Relaxed structures from a DFT study of these cases:
- a Si vacancy with added 3 H near the interface of SiO2 on Si(001) (model 3)
- a Si vacancy near the interface of SiO2 on Si(001) (model 3)

They can include metastable forms and reference structures, such as a clean host or a free molecule. Learned potentials proposed many of the starting structures, and made any amorphous part.

A periodic cell (H9O69Si132, charge -1), relaxed in r2SCAN:
210
Lattice="10.8886 0 0 0 10.8886 0 0.5359 0.1607 30.0152" pbc="T T T"
O 2.807 8.18 0.134
O 8.318 2.691 0.228
Si 4.386 4.102 0.634
Si 1.65 7.092 0.597
Si 3.927 9.302 0.613
Si 1.281 1.277 0.712
Si 9.132 9.09 0.733
Si 7.243 1.554 0.762
Si 9.431 3.763 0.817
Si 7.445 7.369 0.753
Si 2.808 5.402 1.845
Si 8.32 5.508 1.948
Si 5.571 8.198 1.932
Si 2.828 0.022 1.956
Si 5.668 2.759 2.042
Si 0.083 8.196 1.956
Si 8.291 10.834 2.085
Si 0.04 2.612 2.167
Si 4.224 1.371 3.32
Si 1.483 4.075 3.32
Si 4.217 6.752 3.254
Si 1.452 9.555 3.332
Si 6.981 4.151 3.378
Si 9.708 6.775 3.364
Si 6.835 9.553 3.401
Si 9.626 1.255 3.506
Si 2.845 8.141 4.626
Si 2.852 2.722 4.687
Si 8.284 2.726 4.744
Si 0.153 5.419 4.732
Si 5.557 5.45 4.705
Si 8.273 8.149 4.681
Si 5.526 0.026 4.76
Si 0.141 10.832 4.802
Si 1.498 1.356 6.084
Si 6.911 1.382 6.1
Si 4.213 4.078 6.064
Si 9.669 4.057 6.09
Si 1.515 6.801 6.057
Si 6.923 6.799 6.07
Si 4.166 9.501 6.057
Si 9.627 9.48 6.097
Si 2.861 5.439 7.429
Si 8.289 5.422 7.424
Si 11.015 8.132 7.428
Si 5.548 8.155 7.422
Si 2.833 10.869 7.44
Si 8.281 10.882 7.434
Si 5.559 2.733 7.452
Si 11.015 2.693 7.453
Si 9.643 1.335 8.825
Si 4.195 1.357 8.783
Si 1.507 4.054 8.776
Si 6.939 4.077 8.816
Si 4.211 6.791 8.82
Si 9.663 6.769 8.783
Si 1.467 9.505 8.802
Si 6.897 9.53 8.774
Si 11.042 5.402 10.122
Si 8.274 8.151 10.09
Si 5.554 10.909 10.135
Si 2.869 2.724 10.162
Si 8.274 2.693 10.19
Si 5.571 5.421 10.181
Si 2.833 8.16 10.177
Si 11.009 10.854 10.184
Si 1.524 1.334 11.512
Si 6.82 1.396 11.548
Si 9.694 4.071 11.495
Si 1.494 6.738 11.52
Si 6.955 6.813 11.493
Si 9.605 9.468 11.495
Si 4.184 9.578 11.51
Si 4.274 4.009 11.563
Si 11.066 2.703 12.844
Si 8.313 5.424 12.829
Si 10.913 8.022 12.839
Si 5.582 8.219 12.802
Si 8.191 10.841 12.79
Si 2.923 5.414 12.882
Si 5.673 2.828 13.037
Si 2.841 10.893 12.958
H 7.297 4.405 13.342
Si 9.605 1.298 14.042
Si 1.384 9.396 14.108
Si 1.575 4.03 14.235
Si 4.244 6.922 14.191
Si 4.257 1.409 14.283
Si 9.605 6.703 14.331
Si 6.888 9.518 14.257
H 7.576 3.551 15.142
H 6.728 5.194 15.104
Si 10.868 10.736 15.37
Si 2.772 8.172 15.523
Si 11.091 5.348 15.6
Si 8.257 8.165 15.636
Si 8.518 2.548 15.669
Si 3.117 2.928 15.705
Si 5.58 10.914 15.661
Si 5.678 5.975 15.786
O 1.067 0.85 16.082
Si 10.212 3.602 16.88
Si 4.223 4.609 16.857
Si 1.782 6.524 16.893
Si 3.981 9.649 16.862
Si 9.407 9.719 16.902
Si 7.287 1.082 16.98
Si 0.924 1.965 17.245
O 2.459 2.504 17.218
Si 6.898 7.255 17.345
O 2.974 5.532 17.43
O 8.31 10.792 17.513
H 3.075 10.582 17.588
O 5.017 3.958 18.129
O 1.092 7.151 18.237
O 10.04 8.965 18.22
O 6.773 1.962 18.27
H 9.827 3.975 18.257
Si 5.352 8.625 18.41
O 0.413 1.165 18.567
Si 6.32 3.39 18.878
O 7.549 4.464 18.883
O 9.553 6.422 18.954
Si 10.63 7.645 18.954
Si 7.969 6.032 19.125
O 5.919 9.917 19.274
O 4.743 7.591 19.556
Si 10.953 1.214 20.136
O 5.859 3.138 20.399
O 9.355 1.162 20.481
O 11.031 8.101 20.462
O 0.676 2.592 20.693
O 7.72 6.312 20.727
O 4.634 0.822 20.842
Si 5.631 10.447 20.772
O 0.708 10.754 20.784
O 3.264 3.016 21.009
Si 4.718 2.385 21.249
Si 4.563 7.704 21.161
O 1.579 4.981 21.419
Si 10.922 9.414 21.399
O 7.037 10.934 21.386
O 3.04 7.289 21.523
Si 8.605 0.259 21.612
Si 1.784 3.361 21.569
O 4.936 9.227 21.599
O 9.34 9.704 21.643
O 5.519 6.696 21.985
Si 7.014 6.121 22.171
Si 2.337 6.08 22.334
O 6.997 4.568 22.654
O 5.195 2.568 22.79
O 0.764 9.143 22.808
O 8.772 0.976 23.048
O 1.542 2.834 23.077
O 3.487 5.245 23.115
O 7.722 6.977 23.357
O 1.36 6.681 23.466
Si 6.213 3.518 23.615
H 2.006 3.247 23.812
Si 0.669 8.044 23.981
O 10.032 7.706 24.302
O 7.214 2.56 24.448
Si 8.098 1.203 24.49
O 5.358 4.385 24.687
Si 3.926 5.121 24.655
Si 8.576 7.204 24.71
O 7.189 10.793 24.895
O 2.757 4.197 25.307
O 4.027 6.577 25.335
O 1.367 8.612 25.305
O 9.317 1.416 25.531
O 8.685 5.795 25.519
O 7.954 8.36 25.67
O 5.437 8.822 25.71
Si 6.882 9.553 25.906
H 2.833 10.598 25.864
O 0.752 2.685 26.148
Si 4.544 7.659 26.424
Si 2.152 9.438 26.449
Si 10.155 2.224 26.644
Si 2.031 3.56 26.604
O 9.349 3.596 26.981
Si 8.956 5.173 26.992
O 3.26 8.406 27.072
O 3.109 2.604 27.329
O 5.278 4.142 27.418
O 6.925 10.184 27.403
O 5.408 6.824 27.523
O 1.626 4.781 27.57
O 1.104 9.962 27.566
O 5.363 1.434 27.732
O 10.175 6.018 27.678
O 7.596 5.336 27.842
O 10.358 1.186 27.878
Si 4.558 2.807 28.013
Si 6.012 5.432 28.102
Si 6.144 0.218 28.482
Si 0.57 5.517 28.545
Si 11.017 10.76 28.581
O 9.904 9.73 29.166
O 1.366 6.716 29.278
H 7.692 7.3 29.333
O 5.093 10.168 29.281
O 7.208 0.914 29.469
O 4.4 3.1 29.596
O 10.902 4.426 29.588
H 2.329 2.362 29.712
O 5.743 5.349 29.703
O 0.934 0.324 29.901

A periodic cell (H9O69Si132, charge -1), relaxed in r2SCAN:
210
Lattice="10.8886 0 0 0 10.8886 0 0.5359 0.1607 30.0152" pbc="T T T"
O 2.817 8.19 0.141
O 8.329 2.701 0.234
Si 4.397 4.112 0.639
Si 1.661 7.101 0.604
Si 3.937 9.312 0.621
Si 1.29 1.286 0.719
Si 9.141 9.099 0.74
Si 7.253 1.564 0.768
Si 9.441 3.773 0.824
Si 7.455 7.379 0.76
Si 2.818 5.412 1.851
Si 5.581 8.207 1.939
Si 2.837 0.032 1.964
Si 5.679 2.77 2.048
Si 8.331 5.518 1.954
Si 0.093 8.206 1.963
Si 8.3 10.844 2.092
Si 0.049 2.621 2.174
Si 4.234 1.382 3.325
Si 1.492 4.085 3.326
Si 4.226 6.761 3.261
Si 1.461 9.564 3.34
Si 6.992 4.161 3.384
Si 9.719 6.786 3.372
Si 6.845 9.562 3.408
Si 9.634 1.264 3.513
Si 2.853 8.149 4.633
Si 2.863 2.732 4.691
Si 0.164 5.43 4.74
Si 5.568 5.46 4.711
Si 8.284 8.16 4.689
Si 5.536 0.037 4.765
Si 8.293 2.736 4.751
Si 0.148 10.841 4.809
Si 1.507 1.367 6.085
Si 6.921 1.391 6.107
Si 4.221 4.089 6.068
Si 9.678 4.069 6.097
Si 1.524 6.811 6.069
Si 6.935 6.808 6.076
Si 4.176 9.51 6.06
Si 9.637 9.489 6.108
Si 2.874 5.449 7.439
Si 8.3 5.434 7.436
Si 11.018 8.136 7.444
Si 5.559 8.167 7.424
Si 2.837 10.874 7.439
Si 8.291 10.893 7.446
Si 0.138 2.705 7.454
Si 5.569 2.745 7.454
Si 4.199 1.366 8.775
Si 9.658 1.351 8.829
Si 1.502 4.078 8.782
Si 6.947 4.085 8.822
Si 4.228 6.806 8.826
Si 9.668 6.777 8.808
Si 1.474 9.513 8.809
Si 6.918 9.523 8.782
Si 2.848 2.719 10.144
Si 8.263 8.132 10.128
Si 5.545 10.891 10.114
Si 8.311 2.73 10.194
Si 11.026 5.397 10.154
Si 5.609 5.457 10.189
Si 2.84 8.165 10.182
Si 11.013 10.86 10.189
Si 1.516 1.346 11.522
Si 6.883 1.345 11.481
Si 4.219 4.072 11.499
Si 1.492 6.752 11.524
Si 9.616 9.467 11.499
Si 4.199 9.571 11.519
Si 9.646 4.13 11.567
Si 7.013 6.758 11.579
Si 11.052 2.724 12.842
Si 10.931 8.044 12.85
Si 5.601 8.208 12.805
Si 8.209 10.831 12.808
Si 5.524 2.683 12.859
Si 2.914 5.438 12.901
Si 8.19 5.288 13.014
Si 2.85 10.903 12.954
H 6.487 3.656 13.503
Si 9.601 1.317 14.053
Si 1.395 9.424 14.115
Si 1.565 4.04 14.237
Si 4.243 6.948 14.208
Si 9.603 6.7 14.275
Si 6.895 9.511 14.268
Si 4.235 1.388 14.352
H 6.731 5.255 14.984
H 7.526 3.541 15.199
Si 10.871 10.757 15.378
Si 2.768 8.193 15.536
Si 11.089 5.381 15.588
Si 8.289 8.163 15.627
Si 8.507 2.553 15.689
Si 3.103 2.96 15.718
Si 5.606 10.905 15.691
Si 5.695 5.982 15.775
O 1.071 0.872 16.088
Si 10.208 3.632 16.866
Si 4.244 4.625 16.857
Si 1.789 6.529 16.899
Si 3.992 9.65 16.882
Si 9.42 9.717 16.907
Si 7.31 1.077 17.015
Si 0.913 1.99 17.247
O 2.449 2.534 17.227
Si 6.919 7.258 17.334
O 2.996 5.55 17.429
O 8.324 10.778 17.541
H 3.096 10.593 17.609
O 5.032 3.953 18.12
H 9.825 4 18.245
O 10.067 8.961 18.217
O 6.786 1.957 18.3
O 1.106 7.137 18.255
Si 5.375 8.622 18.417
O 0.402 1.191 18.569
Si 6.329 3.394 18.886
O 7.558 4.467 18.89
O 9.561 6.426 18.967
Si 10.644 7.643 18.962
Si 7.975 6.036 19.127
O 5.938 9.916 19.28
O 4.769 7.588 19.564
Si 10.951 1.226 20.14
O 5.855 3.159 20.406
O 9.353 1.172 20.489
O 11.041 8.107 20.468
O 0.675 2.601 20.704
O 7.716 6.319 20.727
O 4.644 0.832 20.834
Si 5.639 10.454 20.774
O 0.709 10.763 20.777
O 3.263 3.018 21.02
Si 4.573 7.71 21.167
Si 4.72 2.393 21.254
O 1.583 4.989 21.427
Si 10.928 9.423 21.399
O 7.04 10.939 21.4
O 3.049 7.292 21.52
Si 8.609 0.264 21.62
Si 1.784 3.368 21.58
O 4.934 9.238 21.599
O 9.345 9.71 21.643
O 5.528 6.713 22.005
Si 7.021 6.129 22.177
Si 2.344 6.089 22.337
O 7.001 4.576 22.659
O 5.202 2.57 22.794
O 0.771 9.159 22.809
O 8.782 0.977 23.057
O 1.541 2.844 23.088
O 3.493 5.254 23.12
O 7.741 6.981 23.359
O 1.37 6.697 23.468
Si 6.219 3.524 23.619
H 2.005 3.258 23.823
Si 0.68 8.061 23.983
O 10.044 7.723 24.311
Si 8.106 1.211 24.497
O 7.223 2.568 24.45
O 5.362 4.388 24.691
Si 3.933 5.129 24.66
Si 8.589 7.214 24.714
O 7.196 10.802 24.905
O 2.762 4.207 25.313
O 4.037 6.584 25.34
O 1.382 8.632 25.304
O 9.323 1.427 25.539
O 8.701 5.805 25.525
O 7.96 8.367 25.674
O 5.444 8.831 25.718
Si 6.889 9.56 25.913
H 2.85 10.611 25.878
O 0.76 2.694 26.157
Si 4.551 7.667 26.431
Si 2.164 9.45 26.455
Si 2.04 3.569 26.611
Si 10.162 2.234 26.652
O 9.357 3.606 26.989
Si 8.967 5.184 26.998
O 3.266 8.413 27.078
O 3.12 2.613 27.334
O 5.29 4.151 27.424
O 6.934 10.189 27.411
O 5.415 6.833 27.53
O 1.638 4.789 27.579
O 1.112 9.972 27.57
O 5.374 1.443 27.738
O 10.186 6.028 27.685
O 7.606 5.349 27.846
O 10.365 1.196 27.885
Si 4.569 2.816 28.018
Si 6.022 5.441 28.108
Si 6.155 0.227 28.489
Si 0.581 5.527 28.553
Si 11.026 10.769 28.587
O 9.914 9.739 29.172
O 1.376 6.726 29.285
H 7.701 7.311 29.34
O 5.102 10.179 29.289
O 7.218 0.923 29.475
O 4.411 3.11 29.602
O 10.913 4.436 29.596
H 2.34 2.371 29.72
O 5.755 5.358 29.709
O 0.945 0.333 29.906

A periodic cell (H9O69Si132, net moment 1 μB), relaxed in r2SCAN:
210
Lattice="10.8886 0 0 0 10.8886 0 0.5359 0.1607 30.0152" pbc="T T T"
O 2.809 8.194 0.138
O 8.319 2.707 0.23
Si 4.39 4.116 0.626
Si 1.653 7.105 0.593
Si 3.928 9.318 0.612
Si 1.28 1.288 0.71
Si 9.132 9.102 0.727
Si 7.244 1.569 0.757
Si 9.434 3.777 0.815
Si 7.446 7.379 0.751
Si 2.81 5.415 1.839
Si 8.321 5.52 1.949
Si 5.572 8.21 1.927
Si 2.827 0.034 1.957
Si 5.669 2.773 2.039
Si 0.084 8.21 1.952
Si 8.291 10.846 2.08
Si 0.041 2.623 2.166
Si 4.217 6.763 3.249
Si 4.226 1.385 3.314
Si 1.485 4.088 3.313
Si 1.451 9.565 3.331
Si 6.981 4.161 3.379
Si 9.711 6.788 3.36
Si 6.836 9.564 3.395
Si 9.625 1.264 3.502
Si 2.845 8.15 4.622
Si 2.853 2.734 4.678
Si 8.286 2.734 4.742
Si 0.157 5.432 4.725
Si 5.555 5.462 4.702
Si 8.275 8.162 4.675
Si 5.527 0.037 4.751
Si 0.139 10.842 4.8
Si 4.168 9.512 6.046
Si 1.499 1.368 6.073
Si 6.911 1.387 6.096
Si 4.208 4.089 6.059
Si 9.674 4.07 6.082
Si 1.515 6.811 6.056
Si 6.927 6.811 6.062
Si 9.628 9.487 6.095
Si 0.133 2.707 7.442
Si 5.556 2.741 7.44
Si 2.859 5.449 7.431
Si 8.295 5.436 7.415
Si 11.013 8.137 7.429
Si 5.551 8.168 7.409
Si 2.829 10.875 7.425
Si 8.282 10.888 7.434
Si 9.654 1.347 8.809
Si 4.188 1.364 8.765
Si 1.496 4.071 8.781
Si 6.941 4.086 8.795
Si 4.215 6.811 8.807
Si 9.662 6.774 8.79
Si 1.468 9.515 8.793
Si 6.905 9.523 8.774
Si 2.847 2.714 10.146
Si 11.027 5.412 10.145
Si 8.278 8.145 10.11
Si 5.53 10.89 10.105
Si 8.286 2.712 10.162
Si 5.589 5.444 10.156
Si 2.832 8.168 10.167
Si 11.011 10.865 10.171
Si 1.506 1.343 11.518
Si 6.874 1.336 11.47
Si 4.22 4.078 11.496
Si 9.673 4.061 11.525
Si 1.496 6.758 11.522
Si 6.948 6.801 11.527
Si 9.618 9.483 11.489
Si 4.181 9.575 11.511
Si 5.52 2.674 12.848
Si 10.952 8.079 12.834
Si 5.58 8.227 12.812
Si 8.212 10.843 12.796
Si 11.05 2.7 12.865
Si 2.92 5.442 12.896
Si 8.37 5.478 12.851
Si 2.838 10.903 12.948
H 6.444 3.558 13.626
Si 9.579 1.313 14.073
Si 1.409 9.433 14.15
Si 1.568 4.05 14.227
Si 4.268 6.924 14.21
Si 4.214 1.393 14.347
Si 9.651 6.768 14.327
Si 6.899 9.523 14.253
H 6.767 5.153 15.066
Si 10.857 10.768 15.392
Si 2.808 8.192 15.541
Si 8.41 2.661 15.624
Si 11.129 5.418 15.582
Si 8.269 8.176 15.634
Si 3.089 2.97 15.723
Si 5.599 10.915 15.665
Si 5.731 5.956 15.775
O 1.026 0.93 16.076
H 9.072 1.756 16.724
Si 10.183 3.701 16.816
Si 4.255 4.617 16.858
Si 1.821 6.553 16.917
Si 4.005 9.668 16.887
Si 9.398 9.723 16.914
Si 7.28 1.096 16.996
Si 0.876 2.044 17.243
O 2.424 2.561 17.226
Si 6.919 7.254 17.346
O 3.025 5.565 17.431
O 8.226 10.729 17.5
H 3.09 10.621 17.575
O 5.049 3.931 18.103
H 9.727 4.047 18.173
O 1.108 7.162 18.249
O 10.049 8.97 18.217
O 6.848 1.976 18.299
Si 5.376 8.635 18.428
O 0.336 1.237 18.546
Si 6.346 3.4 18.894
O 7.558 4.487 18.909
O 9.569 6.438 18.968
Si 10.645 7.661 18.97
Si 7.986 6.051 19.151
O 5.935 9.929 19.283
O 4.764 7.596 19.558
Si 10.929 1.256 20.132
O 5.855 3.147 20.399
O 9.336 1.201 20.494
O 11.046 8.132 20.466
O 0.674 2.627 20.678
O 7.725 6.345 20.74
O 0.698 10.788 20.746
O 4.632 0.837 20.834
Si 5.632 10.464 20.783
O 3.26 3.033 21.003
Si 4.566 7.714 21.167
Si 4.71 2.399 21.254
O 1.577 5.006 21.412
Si 10.927 9.453 21.395
O 7.032 10.953 21.4
O 3.04 7.304 21.507
Si 8.6 0.284 21.626
Si 1.781 3.386 21.567
O 4.933 9.241 21.596
O 9.343 9.733 21.631
O 5.519 6.709 21.99
Si 7.015 6.138 22.186
Si 2.33 6.105 22.331
O 6.996 4.581 22.651
O 5.191 2.583 22.79
O 0.772 9.193 22.801
O 8.773 0.991 23.062
O 1.534 2.852 23.068
O 3.476 5.27 23.116
O 1.35 6.722 23.449
O 7.721 6.994 23.367
Si 6.21 3.535 23.618
H 1.991 3.261 23.811
Si 0.668 8.088 23.972
O 10.027 7.757 24.285
Si 8.091 1.22 24.503
O 7.207 2.577 24.452
O 5.353 4.408 24.681
Si 3.918 5.14 24.655
Si 8.585 7.231 24.713
O 7.183 10.809 24.901
O 2.752 4.208 25.303
O 4.017 6.593 25.339
O 1.368 8.644 25.298
O 9.306 1.434 25.546
O 8.712 5.821 25.517
O 7.953 8.377 25.678
O 5.434 8.836 25.71
Si 6.878 9.567 25.91
H 2.837 10.626 25.869
O 0.749 2.697 26.148
Si 4.537 7.677 26.426
Si 2.153 9.465 26.447
Si 2.027 3.573 26.601
Si 10.151 2.244 26.651
O 9.352 3.619 26.989
Si 8.959 5.196 26.992
O 3.255 8.429 27.073
O 3.105 2.62 27.332
O 5.274 4.159 27.417
O 6.921 10.195 27.408
O 5.396 6.842 27.529
O 1.621 4.796 27.567
O 1.102 9.985 27.564
O 5.362 1.451 27.73
O 10.171 6.04 27.694
O 7.591 5.362 27.829
O 10.355 1.21 27.89
Si 4.556 2.823 28.008
Si 6.008 5.45 28.096
Si 6.142 0.236 28.479
Si 0.571 5.533 28.546
Si 11.015 10.778 28.58
O 9.903 9.745 29.165
O 1.371 6.73 29.279
H 7.693 7.305 29.333
O 5.09 10.191 29.287
O 7.206 0.93 29.47
O 4.401 3.112 29.596
O 10.912 4.444 29.599
H 2.332 2.374 29.714
O 5.749 5.362 29.702
O 0.931 0.334 29.907

A periodic cell (H9O69Si132, net moment 1 μB), relaxed in r2SCAN:
210
Lattice="10.8886 0 0 0 10.8886 0 0.5359 0.1607 30.0152" pbc="T T T"
O 2.815 8.178 0.131
O 8.326 2.69 0.223
Si 4.393 4.099 0.622
Si 1.657 7.089 0.585
Si 3.935 9.301 0.603
Si 1.286 1.272 0.703
Si 7.25 1.552 0.75
Si 7.45 7.364 0.744
Si 9.137 9.085 0.72
Si 9.44 3.761 0.807
Si 2.814 5.399 1.833
Si 2.834 0.019 1.948
Si 8.325 5.504 1.94
Si 0.088 8.193 1.945
Si 5.577 8.194 1.922
Si 5.675 2.756 2.032
Si 8.297 10.829 2.073
Si 0.047 2.608 2.159
Si 4.22 6.748 3.242
Si 4.231 1.369 3.307
Si 1.488 4.073 3.308
Si 1.456 9.551 3.321
Si 6.985 4.146 3.37
Si 9.715 6.773 3.354
Si 6.841 9.549 3.389
Si 9.631 1.249 3.494
Si 2.848 8.136 4.614
Si 2.857 2.719 4.672
Si 8.289 2.72 4.732
Si 0.159 5.416 4.72
Si 5.559 5.447 4.694
Si 8.279 8.147 4.669
Si 5.531 10.911 4.745
Si 0.144 10.826 4.791
Si 1.517 6.798 6.048
Si 4.17 9.497 6.04
Si 1.502 1.353 6.066
Si 6.916 1.374 6.088
Si 4.211 4.076 6.052
Si 9.674 4.055 6.076
Si 6.929 6.796 6.055
Si 9.632 9.473 6.088
Si 5.561 2.728 7.431
Si 11.02 2.69 7.433
Si 2.861 5.437 7.422
Si 8.296 5.421 7.41
Si 11.015 8.124 7.424
Si 5.552 8.153 7.403
Si 2.832 10.86 7.42
Si 8.287 10.876 7.425
Si 9.657 1.33 8.807
Si 4.194 1.352 8.754
Si 1.492 4.059 8.766
Si 6.942 4.072 8.792
Si 4.215 6.797 8.802
Si 9.662 6.762 8.784
Si 1.47 9.499 8.79
Si 6.907 9.512 8.762
Si 2.843 2.702 10.123
Si 11.027 5.397 10.136
Si 8.275 8.133 10.101
Si 5.538 10.88 10.097
Si 8.292 2.701 10.16
Si 5.587 5.43 10.152
Si 2.833 8.153 10.165
Si 11.012 10.845 10.172
Si 1.516 1.33 11.503
Si 6.883 1.324 11.466
Si 4.203 4.063 11.48
Si 9.676 4.054 11.524
Si 1.493 6.74 11.517
Si 6.945 6.793 11.519
Si 9.615 9.46 11.492
Si 4.189 9.564 11.499
Si 5.505 2.66 12.822
Si 8.369 5.479 12.843
Si 10.943 8.045 12.838
Si 5.583 8.22 12.808
Si 8.214 10.825 12.802
Si 11.072 2.695 12.851
Si 2.915 5.43 12.895
Si 2.849 10.893 12.936
H 6.403 3.586 13.571
Si 9.618 1.293 14.052
Si 1.411 9.417 14.118
Si 1.575 4.03 14.235
Si 4.247 6.935 14.202
Si 4.232 1.373 14.343
Si 6.901 9.51 14.26
Si 9.649 6.737 14.351
H 6.75 5.247 14.995
H 7.634 3.583 15.122
Si 10.893 10.747 15.383
Si 2.787 8.189 15.535
Si 11.115 5.357 15.613
Si 8.28 8.18 15.649
Si 8.543 2.56 15.674
Si 3.114 2.95 15.717
Si 5.611 10.9 15.682
Si 5.716 5.987 15.763
O 1.088 0.881 16.072
Si 4.265 4.617 16.846
Si 10.23 3.615 16.891
Si 1.81 6.535 16.904
Si 4 9.651 16.882
Si 9.439 9.728 16.916
Si 7.311 1.093 16.993
O 2.471 2.525 17.225
Si 0.937 1.973 17.259
Si 6.923 7.25 17.346
O 3.026 5.557 17.409
O 8.345 10.809 17.512
H 3.096 10.599 17.59
O 5.052 3.96 18.109
O 1.117 7.145 18.247
O 10.07 8.962 18.22
O 6.795 1.965 18.277
H 9.829 3.985 18.262
Si 5.375 8.621 18.423
O 0.422 1.154 18.562
Si 6.344 3.396 18.886
O 7.575 4.465 18.877
O 9.575 6.426 18.953
Si 10.656 7.645 18.969
Si 7.994 6.03 19.136
O 5.949 9.915 19.269
O 4.766 7.585 19.556
Si 10.971 1.214 20.14
O 5.87 3.152 20.398
O 9.373 1.165 20.481
O 11.056 8.105 20.469
O 0.699 2.6 20.668
O 7.734 6.312 20.727
O 4.658 0.829 20.82
Si 5.652 10.451 20.769
O 0.73 10.756 20.783
O 3.279 3.019 20.998
Si 4.731 2.389 21.248
Si 4.578 7.704 21.166
O 1.596 4.986 21.41
Si 10.944 9.419 21.41
O 7.057 10.935 21.381
O 3.055 7.29 21.516
Si 8.624 0.261 21.617
Si 1.8 3.365 21.561
O 4.949 9.232 21.587
O 9.36 9.706 21.64
O 5.537 6.701 21.985
Si 7.029 6.12 22.178
Si 2.352 6.082 22.332
O 7.007 4.566 22.652
O 5.21 2.564 22.786
O 0.783 9.149 22.816
O 8.789 0.978 23.05
O 1.55 2.828 23.061
O 3.503 5.246 23.11
O 7.741 6.977 23.355
O 1.373 6.684 23.46
Si 6.225 3.516 23.617
H 2.002 3.237 23.806
Si 0.685 8.045 23.986
O 10.047 7.708 24.301
O 7.226 2.558 24.447
Si 8.108 1.2 24.492
O 5.367 4.383 24.684
Si 3.934 5.118 24.652
Si 8.592 7.204 24.712
O 7.198 10.788 24.887
O 2.764 4.189 25.297
O 4.031 6.571 25.337
O 1.383 8.606 25.311
O 9.322 1.409 25.537
O 8.697 5.792 25.517
O 7.966 8.358 25.67
O 5.448 8.815 25.699
Si 6.891 9.549 25.898
H 2.845 10.599 25.863
O 0.759 2.679 26.139
Si 4.555 7.656 26.421
Si 2.168 9.438 26.451
Si 10.164 2.221 26.643
Si 2.037 3.555 26.594
O 9.36 3.593 26.983
Si 8.964 5.169 26.989
O 3.277 8.408 27.075
O 3.113 2.602 27.326
O 5.282 4.141 27.415
O 6.931 10.181 27.396
O 5.42 6.824 27.521
O 1.631 4.778 27.56
O 1.121 9.961 27.57
O 5.369 1.433 27.726
O 10.179 6.017 27.68
O 7.604 5.33 27.84
O 10.371 1.187 27.881
Si 4.563 2.805 28.005
Si 6.02 5.429 28.096
Si 6.151 0.217 28.471
Si 0.578 5.515 28.536
Si 11.026 10.757 28.577
O 9.911 9.725 29.158
O 1.376 6.714 29.269
H 7.695 7.292 29.326
O 5.101 10.169 29.278
O 7.215 0.911 29.462
O 4.406 3.095 29.592
O 10.918 4.427 29.59
H 2.334 2.354 29.701
O 5.751 5.347 29.699
O 0.933 0.314 29.908
